Relaxed structures from a DFT study of interstitial O near the interface of amorphous Al2O3 on amorphous InGa3Zn2O8

They can include metastable forms and reference structures, such as a clean host or a free molecule. Learned potentials proposed many of the starting structures, and made any amorphous part.

A periodic cell (Al52Ga30In10O159Zn20), relaxed in r2SCAN:
271
Lattice="11 0 0 0 11 0 0 0 25.3497" pbc="T T T"
Ga 8.336 3.899 0.213
O 7.826 9.385 0.236
O 0.279 9.912 0.282
In 2.485 3.91 0.407
Zn 3.59 0.776 0.638
Zn 7.487 0.334 0.704
O 5.557 7.173 0.702
Ga 3.412 7.281 0.875
Ga 9.566 9.105 0.907
Ga 5.551 5.25 1.034
O 3.677 5.454 1.119
O 8.905 5.484 1.102
O 1.473 7.684 1.102
O 5.773 3.204 1.21
In 10.932 6.189 1.182
O 8.951 2.853 1.624
O 0.322 1.024 1.749
O 2.959 2.346 1.687
Zn 10.902 2.899 1.699
O 3.189 10.39 1.846
Zn 1.477 9.59 1.882
O 8.973 10.54 2.141
O 6.261 0.371 2.225
O 0.74 4.515 2.316
O 9.861 7.793 2.295
O 3.687 8.208 2.526
Ga 6.015 2.126 2.637
Zn 8.292 6.377 2.736
O 6.059 5.455 2.873
Ga 10.295 0.369 3.138
O 7.247 7.962 3.093
Zn 8.654 3.681 3.293
O 3.888 7.052 3.402
Ga 2.798 1.999 3.456
Ga 3.836 9.951 3.507
In 7.288 9.985 3.458
O 0.397 9.824 3.586
Ga 5.729 7.204 3.679
O 4.617 2.587 3.868
Zn 4.676 4.63 3.933
Ga 10.68 8.073 3.933
O 7.247 2.467 3.975
O 0.928 6.728 3.977
Ga 1.237 4.818 4.077
O 2.939 0.411 4.317
O 9.975 1.824 4.282
O 8.728 5.25 4.312
O 5.422 9.608 4.363
O 1.683 2.942 4.527
O 3.058 5.153 4.881
O 8.619 10.656 4.953
Zn 2.482 7.088 5.104
Zn 1.598 10.349 5.122
Ga 8.285 1.499 5.215
O 2.994 8.933 5.151
O 5.5 7.213 5.521
Ga 5.484 2.465 5.558
O 9.954 7.995 5.587
O 5.9 4.275 5.652
Zn 10.706 2.864 5.836
O 0.465 4.668 5.826
Ga 4.679 8.83 6.042
O 6.622 1.123 6.105
In 7.815 4.987 6.213
O 8.741 2.839 6.518
In 2.409 3.837 6.548
Zn 10.699 6.34 6.504
Zn 4.822 5.77 6.566
O 4.053 2.444 6.747
In 9.145 9.569 6.716
O 0.511 10.299 6.662
O 4.578 10.418 7.04
O 1.487 7.116 7.093
O 7.126 9.17 7.281
O 0.967 2.403 7.433
Ga 6.342 10.815 7.426
O 9.203 5.722 7.496
Ga 0.906 8.725 7.671
Zn 1.545 0.534 7.754
O 3.53 5.09 7.794
O 6.354 5.899 7.807
O 4.227 8.03 7.901
O 8.903 0.225 8.143
Ga 4.466 1.93 8.45
O 10.19 8.669 8.384
In 8.086 2.211 8.508
O 6.159 1.194 8.711
Zn 2.903 6.69 8.723
Ga 3.886 9.784 8.733
In 6.208 7.812 8.813
O 2.023 9.563 8.821
O 3.179 0.742 8.911
Ga 5.595 4.792 9.148
Ga 0.424 2.711 9.205
O 7.232 3.943 9.321
Zn 8.845 5.103 9.269
O 9.718 3.207 9.539
O 4.544 3.29 9.687
O 5.527 9.72 9.666
O 0.278 0.877 9.755
O 1.641 3.946 9.83
Ga 9.556 7.898 9.901
Ga 9.607 10.981 9.865
O 4.905 6.275 10.046
O 7.816 7.378 10.021
Zn 1.924 0.049 10.366
O 10.079 6.216 10.395
O 2.042 6.956 10.541
Zn 6.321 0.255 10.585
O 8.22 1.032 10.606
Ga 3.11 3.352 10.831
O 9.865 9.474 10.96
In 0.765 5.378 11.2
O 3.029 9.791 11.26
O 2.477 1.753 11.508
In 9.171 2.64 11.679
Zn 7.914 6.341 11.744
Ga 4.51 6.355 11.835
Ga 2.213 8.284 11.847
O 5.324 1.04 12.06
O 0.027 3.535 12.083
O 3.539 4.683 12.055
O 8.239 4.492 12.157
Zn 3.682 0.167 12.496
O 6.144 6.901 12.459
O 10.294 1.055 12.794
Ga 1.069 1.561 12.758
Ga 9.9 9.139 12.833
O 3.509 7.486 12.95
O 8.556 7.867 12.972
O 0.667 8.35 12.974
O 0.688 5.667 13.295
Ga 6.202 1.882 13.399
O 1.972 0.049 13.457
O 8.046 2.132 13.623
Ga 6.798 8.263 13.555
O 6.002 3.696 13.653
Zn 4.112 4.115 13.774
Al 7.845 4.112 13.832
O 6.604 10.058 13.769
Al 0.186 4.082 13.864
O 1.397 2.786 14.031
Al 0.739 7.094 14.267
O 9.739 10.041 14.433
Ga 9.464 0.955 14.568
O 9.555 4.046 14.592
O 7.519 5.626 14.792
Al 3.775 7.533 14.801
O 4.226 5.728 14.987
O 5.543 1.383 15.113
O 5.793 7.64 15.088
O 3.421 9.333 15.071
Al 2.046 10.493 15.105
O 2.129 6.853 15.265
O 10.373 7.305 15.329
Al 6.506 10.864 15.305
O 3.333 3.452 15.512
Al 5.897 5.815 15.611
Al 8.812 6.512 15.712
Al 1.529 2.529 15.804
O 0.868 4.325 15.83
Al 2.567 5.166 15.838
O 8.097 0.391 15.904
O 10.578 1.927 15.873
Al 9.991 9.02 15.946
O 2.348 0.967 16.022
O 0.731 9.675 16.015
O 8.302 8.233 16.071
Al 4.837 2.717 16.162
Al 9.853 3.585 16.369
O 5.861 4.151 16.467
O 5.786 9.828 16.51
Al 6.634 8.235 16.73
Al 4.119 9.385 16.722
O 8.158 2.9 16.944
O 9.051 5.21 16.925
O 4.113 7.672 17.002
O 6.736 6.395 17.172
Al 7.377 4.453 17.354
Al 8.047 1.237 17.464
O 2.657 5.327 17.586
O 2.972 10.222 17.641
O 4.396 1.972 17.656
O 1.642 2.6 17.743
Al 1.222 9.654 17.747
Al 2.775 1.05 17.9
Al 2.942 7 18.131
O 10.269 9.151 18.07
O 10.419 3.502 18.172
O 1.484 7.988 18.217
O 6.621 0.647 18.319
Al 1.285 4.366 18.329
O 9.451 0.847 18.466
Al 0.016 1.831 18.5
O 6.938 8.566 18.455
O 0.991 0.247 18.55
O 0.214 5.763 18.569
Al 9.555 5.092 18.933
Al 7.337 6.861 18.923
Al 10.839 7.469 18.931
O 7.599 4.809 19.076
O 9.084 6.9 19.064
Al 5.222 1.587 19.208
Al 9.536 10.274 19.321
Al 6.461 10.094 19.365
O 4.809 9.383 19.627
O 3.482 0.967 19.66
O 3.545 6.818 19.76
O 6.052 2.938 20.123
O 1.967 4.273 20.053
O 6.047 6.47 20.081
O 0.556 1.93 20.217
O 8.043 10.111 20.211
Al 1.069 0.185 20.451
Al 6.226 4.727 20.519
O 5.798 0.488 20.614
Al 4.988 7.86 20.613
O 2.183 9.776 20.566
O 9.867 4.731 20.657
O 0.264 7.531 20.654
O 10.524 10.351 20.745
Al 3.866 10.497 20.665
Al 3.021 5.521 20.812
Al 1.379 3.059 21.226
O 4.445 4.618 21.374
Al 6.654 1.841 21.478
Al 0.115 5.864 21.521
Al 1.802 8.186 21.508
O 6.317 8.621 21.605
O 3.665 8.244 21.848
O 1.874 6.281 21.912
Al 7.677 9.607 21.876
O 8.333 2.369 21.964
O 7.257 4.904 22.029
Al 8.947 4.246 22.133
O 1.079 0.437 22.248
O 2.757 2.47 22.227
O 0.481 4 22.379
O 3.994 10.959 22.479
Al 4.2 3.408 22.649
Al 10.695 10.212 22.568
O 9.836 6.063 22.744
O 9.163 9.085 22.696
O 7.181 0.133 22.844
O 5.699 2.485 22.836
Al 2.55 0.849 23.024
O 0.883 8.863 23.005
Al 6.617 5.78 23.448
O 5.048 6.417 23.385
Al 4.286 7.951 23.441
Al 8.525 1.391 23.461
Al 9.278 7.499 23.524
Al 5.454 10.832 23.524
O 10.021 0.494 23.869
O 9.307 3.784 23.929
O 7.617 7.13 24.04
Al 0.073 3.971 24.055
O 5.441 9.169 24.147
O 4.071 3.477 24.41
O 2.936 8.059 24.577
O 2.143 0.587 24.68
Al 1.094 8.411 24.74
Al 5.752 2.646 24.762
O 6.657 4.582 24.822
O 5.197 0.893 24.91
O 7.583 1.946 24.87
O 0.954 5.184 24.96
O 10.297 7.74 24.953
O 0.544 2.617 25.084
Al 6.615 8.203 25.082
Al 0.441 0.767 25.245

A periodic cell (Al52Ga30In10O159Zn20, charge +1, net moment 1 μB), relaxed in r2SCAN:
271
Lattice="11 0 0 0 11 0 0 0 25.3497" pbc="T T T"
O 5.444 6.873 0.043
Ga 8.365 3.817 0.247
O 0.282 9.919 0.231
In 2.429 3.852 0.466
Zn 3.604 0.679 0.697
Zn 7.703 0.425 0.756
Ga 9.614 9.105 0.881
Ga 5.42 5.025 0.985
Ga 3.169 7.248 1.068
O 5.776 3.154 1.23
O 3.594 5.42 1.223
O 8.905 5.377 1.188
O 1.375 7.725 1.205
In 10.897 6.159 1.251
O 8.959 2.701 1.613
O 2.966 2.267 1.694
Zn 10.91 2.798 1.74
O 3.242 10.091 1.691
O 0.334 0.917 1.776
O 6.505 8.367 1.79
Zn 1.379 9.863 1.897
O 6.312 0.367 2.145
O 8.989 10.514 2.134
O 0.747 4.417 2.304
O 9.771 7.784 2.289
Ga 6.016 2.062 2.66
O 5.993 5.638 2.679
O 3.869 7.757 2.706
Zn 8.236 6.227 2.819
Ga 10.239 0.332 3.226
Zn 8.767 3.517 3.329
Ga 5.64 7.461 3.302
In 7.288 9.902 3.336
Ga 3.797 9.803 3.398
Ga 2.828 2.005 3.486
O 0.352 9.805 3.608
O 0.913 6.681 3.813
O 7.494 7.772 3.786
O 4.632 2.585 3.857
Zn 4.821 4.679 3.911
Ga 10.662 8.033 3.916
O 7.244 2.433 3.978
O 2.893 0.316 4.12
Ga 1.231 4.774 4.06
O 5.415 9.536 4.233
O 9.963 1.862 4.278
O 8.764 5.096 4.333
Zn 2.775 7.081 4.31
O 1.702 2.9 4.576
O 3.071 5.155 4.634
O 8.649 10.646 4.859
O 2.925 8.879 4.985
O 5.034 7.141 5.103
Zn 1.607 10.328 5.122
Ga 8.261 1.46 5.234
Ga 5.49 2.459 5.55
O 5.905 4.275 5.591
O 10.034 7.971 5.616
O 0.503 4.683 5.811
Zn 10.665 2.904 5.891
Ga 4.582 8.786 5.949
O 6.595 1.083 6.079
In 7.818 4.944 6.232
Zn 4.792 5.838 6.437
O 8.723 2.807 6.518
In 2.424 3.853 6.511
Zn 10.739 6.313 6.585
O 4.044 2.443 6.715
In 9.089 9.534 6.657
O 0.536 10.285 6.666
O 4.513 10.401 6.915
O 7.058 9.128 7.16
O 0.941 2.456 7.438
O 1.341 7.044 7.428
Ga 6.277 10.774 7.398
O 9.2 5.699 7.498
O 6.311 5.989 7.647
O 3.614 5.074 7.748
Ga 0.836 8.728 7.742
Zn 1.466 0.576 7.751
O 4.201 8.014 7.766
O 8.817 0.213 8.066
Ga 4.42 1.924 8.431
O 10.097 8.817 8.442
In 8.03 2.193 8.51
Ga 3.834 9.771 8.618
O 6.103 1.171 8.673
Zn 2.854 6.684 8.701
O 3.138 0.715 8.845
In 6.175 7.809 8.762
O 2.009 9.514 8.876
Ga 5.451 4.818 8.958
O 7.127 3.986 9.087
Ga 0.37 2.733 9.213
Zn 8.777 5.112 9.271
O 9.652 3.213 9.544
O 5.492 9.729 9.539
O 0.245 0.859 9.681
O 4.493 3.286 9.656
O 1.607 3.957 9.824
Ga 9.581 10.919 9.768
Ga 9.502 7.9 9.911
O 4.863 6.295 9.961
O 7.773 7.33 9.977
Zn 1.911 0.032 10.34
O 10.046 6.223 10.391
Zn 6.279 0.25 10.542
O 8.204 1.004 10.547
O 2.086 6.922 10.6
Ga 3.078 3.35 10.82
O 9.81 9.471 10.972
In 0.737 5.392 11.196
O 3.01 9.799 11.29
O 2.444 1.741 11.481
In 9.158 2.593 11.677
Zn 7.868 6.313 11.733
Ga 4.462 6.358 11.764
Ga 2.202 8.289 11.865
O 5.32 1.026 12.046
O 3.547 4.67 12.039
O 0.003 3.529 12.068
O 8.204 4.457 12.138
O 6.1 6.899 12.417
Zn 3.671 0.17 12.497
O 10.291 1.048 12.802
Ga 1.065 1.554 12.762
Ga 9.872 9.121 12.833
O 3.505 7.474 12.951
O 8.526 7.843 12.963
O 0.649 8.343 12.984
O 0.675 5.654 13.299
Ga 6.19 1.867 13.394
O 1.971 0.06 13.475
Ga 6.767 8.246 13.533
O 8.037 2.111 13.618
O 5.993 3.678 13.679
Al 0.163 4.068 13.839
Zn 4.109 4.131 13.769
Al 7.836 4.096 13.83
O 6.592 10.041 13.775
O 1.381 2.788 14.038
Al 0.733 7.081 14.271
O 9.729 10.03 14.432
Ga 9.463 0.947 14.573
O 9.548 4.034 14.597
O 7.516 5.611 14.8
Al 3.767 7.512 14.777
O 4.222 5.717 15.008
O 5.537 1.37 15.114
O 5.785 7.628 15.087
O 3.399 9.309 15.08
Al 2.033 10.484 15.111
O 2.125 6.838 15.274
O 10.369 7.295 15.334
Al 6.506 10.857 15.306
O 3.324 3.444 15.519
Al 5.895 5.801 15.622
Al 8.808 6.502 15.718
Al 1.524 2.519 15.813
O 8.098 0.384 15.916
O 10.577 1.914 15.886
O 0.857 4.308 15.877
Al 2.56 5.155 15.863
Al 9.983 9.009 15.935
O 2.34 0.951 16.041
O 0.72 9.67 16.032
O 8.3 8.224 16.081
Al 4.838 2.713 16.159
Al 9.883 3.588 16.381
O 5.865 4.141 16.489
O 5.78 9.832 16.52
Al 6.622 8.23 16.722
Al 4.112 9.373 16.713
O 9.064 5.208 16.945
O 8.177 2.899 16.965
O 4.147 7.672 17.053
O 6.744 6.39 17.184
Al 7.386 4.446 17.369
Al 8.075 1.236 17.47
O 2.673 5.326 17.614
O 4.398 1.968 17.661
O 2.993 10.207 17.672
O 1.649 2.585 17.77
Al 1.223 9.642 17.758
Al 2.776 1.039 17.904
O 10.283 9.141 18.114
O 10.428 3.492 18.206
Al 2.966 6.998 18.166
O 1.5 7.979 18.236
O 6.638 0.676 18.343
Al 1.315 4.35 18.366
O 6.948 8.58 18.446
O 9.457 0.829 18.505
Al 0.028 1.821 18.54
O 1.016 0.229 18.582
O 0.245 5.746 18.645
Al 9.571 5.081 18.947
Al 7.353 6.876 18.913
Al 10.855 7.467 18.951
O 7.599 4.806 19.102
O 9.098 6.891 19.074
Al 5.216 1.626 19.216
Al 6.488 10.116 19.332
Al 9.539 10.253 19.363
O 3.482 0.978 19.681
O 3.549 6.838 19.814
O 4.888 9.376 19.76
O 2.043 4.244 20.094
O 6.077 6.502 20.106
O 5.983 3.003 20.176
O 0.594 1.917 20.25
O 8.025 10.056 20.256
Al 1.125 0.162 20.468
O 5.79 0.534 20.626
Al 6.268 4.775 20.553
O 2.268 9.747 20.639
O 9.857 4.735 20.683
O 0.267 7.555 20.68
Al 5.014 7.849 20.704
Al 3.926 10.549 20.692
O 10.558 10.357 20.763
Al 3.02 5.541 20.866
Al 1.409 3.046 21.266
Al 6.629 1.88 21.495
Al 0.085 5.889 21.521
O 4.48 4.785 21.58
Al 1.823 8.159 21.553
O 6.316 8.509 21.835
O 1.835 6.263 21.941
Al 7.673 9.562 21.932
O 8.309 2.403 21.975
O 3.713 8.071 21.999
O 7.264 4.973 22.098
Al 8.964 4.256 22.164
O 1.139 0.42 22.266
O 2.8 2.477 22.291
O 0.476 3.975 22.404
O 4.04 10.9 22.532
Al 10.73 10.205 22.573
Al 4.207 3.455 22.724
O 9.204 9.08 22.687
O 7.186 0.134 22.845
O 9.814 6.076 22.759
O 5.688 2.503 22.867
O 0.918 8.854 23.039
Al 2.599 0.833 23.059
Al 8.527 1.37 23.435
Al 6.794 5.803 23.588
Al 9.314 7.528 23.557
Al 4.285 8.137 23.619
Al 5.506 10.859 23.591
O 10.05 0.527 23.835
O 9.316 3.812 23.957
O 5.131 6.524 23.957
Al 0.08 3.983 24.08
O 7.684 7.189 24.197
O 5.485 9.242 24.34
O 4.122 3.599 24.486
O 2.158 0.6 24.708
O 2.919 8.04 24.709
O 7.594 1.957 24.843
Al 5.774 2.627 24.765
O 6.691 4.529 24.843
Al 1.087 8.405 24.785
O 5.14 0.945 24.909
O 0.953 5.186 25.006
O 10.344 7.7 24.976
O 0.535 2.612 25.116
Al 0.437 0.768 25.209
Al 6.754 8.368 25.323
O 8.059 9.584 25.327

A periodic cell (Al52Ga30In10O159Zn20, charge +2), relaxed in r2SCAN:
271
Lattice="11 0 0 0 11 0 0 0 25.3497" pbc="T T T"
O 5.417 6.831 0.02
O 0.283 9.9 0.23
Ga 8.355 3.812 0.254
In 2.425 3.841 0.448
Zn 3.597 0.686 0.697
Zn 7.654 0.367 0.757
Ga 9.604 9.097 0.882
Ga 5.402 4.99 0.969
Ga 3.151 7.229 1.1
O 5.759 3.11 1.229
O 3.576 5.396 1.248
O 8.865 5.383 1.25
In 10.87 6.137 1.242
O 1.352 7.691 1.228
O 8.979 2.703 1.6
O 2.933 2.266 1.702
O 6.546 8.305 1.74
O 3.247 10.087 1.684
O 0.314 0.892 1.772
Zn 10.931 2.78 1.761
Zn 1.381 9.946 1.896
O 8.986 10.466 2.131
O 6.338 0.31 2.199
O 0.709 4.431 2.338
O 9.767 7.77 2.359
Ga 6.04 2.017 2.659
O 5.984 5.582 2.66
O 3.915 7.764 2.705
Zn 8.259 6.387 2.858
Ga 10.205 0.307 3.236
Ga 5.712 7.404 3.236
Zn 8.751 3.58 3.268
In 7.32 9.737 3.341
Ga 3.837 9.802 3.378
Ga 2.837 2.01 3.496
O 0.368 9.815 3.611
O 4.645 2.564 3.858
Zn 4.816 4.632 3.867
O 1.026 6.714 3.88
Ga 10.746 8.041 3.944
O 7.257 2.475 3.965
O 2.899 0.313 4.104
Ga 1.246 4.793 4.069
O 7.407 7.674 4.058
O 9.983 1.863 4.261
O 8.836 5.139 4.288
O 5.417 9.604 4.292
Zn 2.886 7.079 4.364
O 1.712 2.909 4.596
O 3.092 5.135 4.639
O 8.672 10.65 4.832
O 2.93 8.902 4.994
O 4.896 7.148 5.068
Zn 1.618 10.353 5.114
Ga 8.282 1.479 5.195
Ga 5.517 2.479 5.545
O 5.92 4.305 5.565
O 10.171 8.007 5.671
O 0.526 4.702 5.83
Zn 10.698 2.896 5.862
Ga 4.61 8.866 5.942
O 6.638 1.127 6.093
In 7.85 4.982 6.145
Zn 4.835 5.858 6.411
O 8.745 2.854 6.476
In 2.446 3.861 6.532
Zn 10.783 6.32 6.62
In 9.082 9.528 6.622
O 4.076 2.472 6.723
O 0.583 10.327 6.675
O 4.542 10.458 6.951
O 7.062 9.138 7.165
O 0.957 2.481 7.436
Ga 6.326 10.807 7.399
O 9.188 5.748 7.463
O 1.352 7.062 7.499
O 6.336 6.012 7.606
O 3.672 5.109 7.735
O 4.245 8.05 7.747
Ga 0.846 8.769 7.74
Zn 1.505 0.614 7.752
O 8.792 0.233 8.011
Ga 4.444 1.926 8.433
In 8.043 2.225 8.454
O 10.102 8.906 8.461
Ga 3.862 9.798 8.637
O 6.127 1.19 8.685
Zn 2.92 6.748 8.699
In 6.202 7.831 8.771
O 3.149 0.738 8.872
Ga 5.44 4.83 8.938
O 2.041 9.507 8.893
O 7.133 4.032 9.05
Ga 0.369 2.754 9.213
Zn 8.794 5.157 9.255
O 9.642 3.238 9.5
O 5.511 9.73 9.574
O 0.244 0.87 9.656
O 4.509 3.298 9.653
Ga 9.591 10.898 9.698
O 1.643 3.965 9.786
O 4.884 6.318 9.926
O 7.823 7.249 9.935
Ga 9.532 7.911 9.909
Zn 1.901 0.05 10.347
O 10.171 6.247 10.271
O 8.227 0.997 10.508
Zn 6.304 0.264 10.551
O 2.242 6.935 10.654
Ga 3.091 3.346 10.816
O 9.793 9.479 10.968
In 0.82 5.429 11.148
O 3.008 9.839 11.311
O 2.438 1.765 11.512
In 9.136 2.576 11.634
Zn 7.791 6.315 11.737
Ga 4.369 6.406 11.719
O 10.992 3.539 11.946
Ga 2.21 8.341 11.913
O 5.322 1.057 12.031
O 3.517 4.689 12.026
O 8.233 4.478 12.129
O 6.036 6.941 12.367
Zn 3.682 0.201 12.512
O 10.298 1.106 12.823
Ga 1.08 1.577 12.81
Ga 9.842 9.112 12.823
O 8.482 7.848 12.934
O 3.486 7.498 12.995
O 0.631 8.341 12.977
O 0.642 5.654 13.261
Ga 6.18 1.893 13.389
O 1.976 0.09 13.498
Ga 6.72 8.262 13.511
O 8.03 2.136 13.601
O 5.992 3.707 13.645
Al 0.056 4.066 13.659
Al 7.834 4.103 13.819
Zn 4.113 4.174 13.759
O 6.567 10.058 13.758
O 1.287 2.877 14.072
Al 0.724 7.066 14.258
O 9.72 10.036 14.41
Ga 9.456 0.96 14.576
O 9.562 4.053 14.593
O 7.514 5.616 14.786
Al 3.752 7.513 14.819
O 4.221 5.723 15.025
O 5.526 1.386 15.1
O 5.786 7.632 15.08
O 3.378 9.317 15.087
Al 2.018 10.493 15.131
O 2.102 6.803 15.274
O 10.354 7.293 15.308
Al 6.494 10.87 15.294
O 3.309 3.447 15.501
Al 5.897 5.803 15.618
Al 8.8 6.502 15.718
Al 1.477 2.525 15.845
O 8.089 0.389 15.902
O 10.564 1.916 15.893
Al 2.577 5.147 15.896
Al 9.973 9.009 15.908
O 2.32 0.967 16.043
O 0.698 9.674 16.039
O 8.301 8.227 16.08
Al 4.817 2.716 16.157
O 0.883 4.294 16.158
Al 9.893 3.592 16.395
O 5.861 4.138 16.474
O 5.775 9.839 16.509
Al 6.622 8.238 16.712
Al 4.106 9.392 16.712
O 9.057 5.206 16.944
O 8.172 2.894 16.952
O 4.129 7.684 17.025
O 6.741 6.392 17.175
Al 7.38 4.433 17.362
Al 8.071 1.232 17.468
O 2.724 5.336 17.643
O 4.387 1.966 17.659
O 2.972 10.21 17.669
O 1.628 2.533 17.82
Al 1.203 9.633 17.768
Al 2.762 1.037 17.919
O 10.275 9.119 18.131
O 10.387 3.471 18.24
Al 1.278 4.347 18.237
Al 2.975 7.01 18.169
O 1.494 7.969 18.243
O 6.631 0.668 18.338
O 6.938 8.576 18.44
O 9.444 0.813 18.511
O 0.991 0.201 18.614
Al 0.015 1.81 18.581
O 0.221 5.74 18.641
Al 7.336 6.869 18.908
Al 10.84 7.459 18.938
Al 9.55 5.056 18.964
O 7.585 4.798 19.095
O 9.086 6.878 19.097
Al 5.212 1.615 19.209
Al 6.481 10.11 19.335
Al 9.532 10.239 19.367
O 3.481 0.968 19.683
O 3.55 6.851 19.82
O 4.881 9.364 19.763
O 2 4.245 20.056
O 6.065 6.49 20.104
O 5.983 2.985 20.175
O 0.564 1.885 20.295
O 8.019 10.041 20.259
Al 1.108 0.132 20.487
Al 6.251 4.759 20.546
O 5.786 0.518 20.623
O 2.267 9.728 20.649
O 9.828 4.716 20.702
O 0.27 7.51 20.682
Al 5.002 7.838 20.71
Al 3.924 10.543 20.694
Al 3.011 5.511 20.812
O 10.551 10.305 20.776
Al 1.405 3.05 21.242
Al 6.618 1.862 21.495
Al 0.082 5.827 21.55
O 4.459 4.757 21.552
Al 1.84 8.155 21.572
O 6.323 8.479 21.825
O 1.839 6.259 21.905
Al 7.671 9.544 21.933
O 8.296 2.382 21.993
O 3.711 8.066 22.018
O 7.242 4.952 22.097
Al 8.924 4.221 22.171
O 1.13 0.37 22.287
O 2.779 2.466 22.286
O 0.493 3.997 22.4
O 4.03 10.899 22.53
Al 10.722 10.172 22.59
Al 4.195 3.436 22.716
O 9.197 9.058 22.694
O 7.173 0.107 22.845
O 9.817 6.07 22.772
O 5.674 2.481 22.867
Al 2.587 0.823 23.06
O 0.902 8.806 23.053
Al 8.507 1.328 23.446
Al 6.775 5.78 23.589
Al 9.297 7.513 23.57
Al 4.265 8.094 23.645
Al 5.49 10.833 23.589
O 10.041 0.505 23.84
O 5.104 6.474 23.931
O 9.307 3.82 23.964
Al 0.07 3.972 24.076
O 7.668 7.162 24.194
O 5.473 9.21 24.319
O 4.117 3.585 24.483
O 2.15 0.603 24.715
O 2.901 8.009 24.733
Al 5.776 2.598 24.765
O 6.687 4.5 24.844
Al 1.077 8.379 24.81
O 5.143 0.914 24.918
O 7.588 1.927 24.853
O 0.94 5.175 25.006
O 10.316 7.681 25.006
O 0.526 2.605 25.114
Al 0.42 0.758 25.197
Al 6.738 8.347 25.319
O 8.057 9.565 25.301
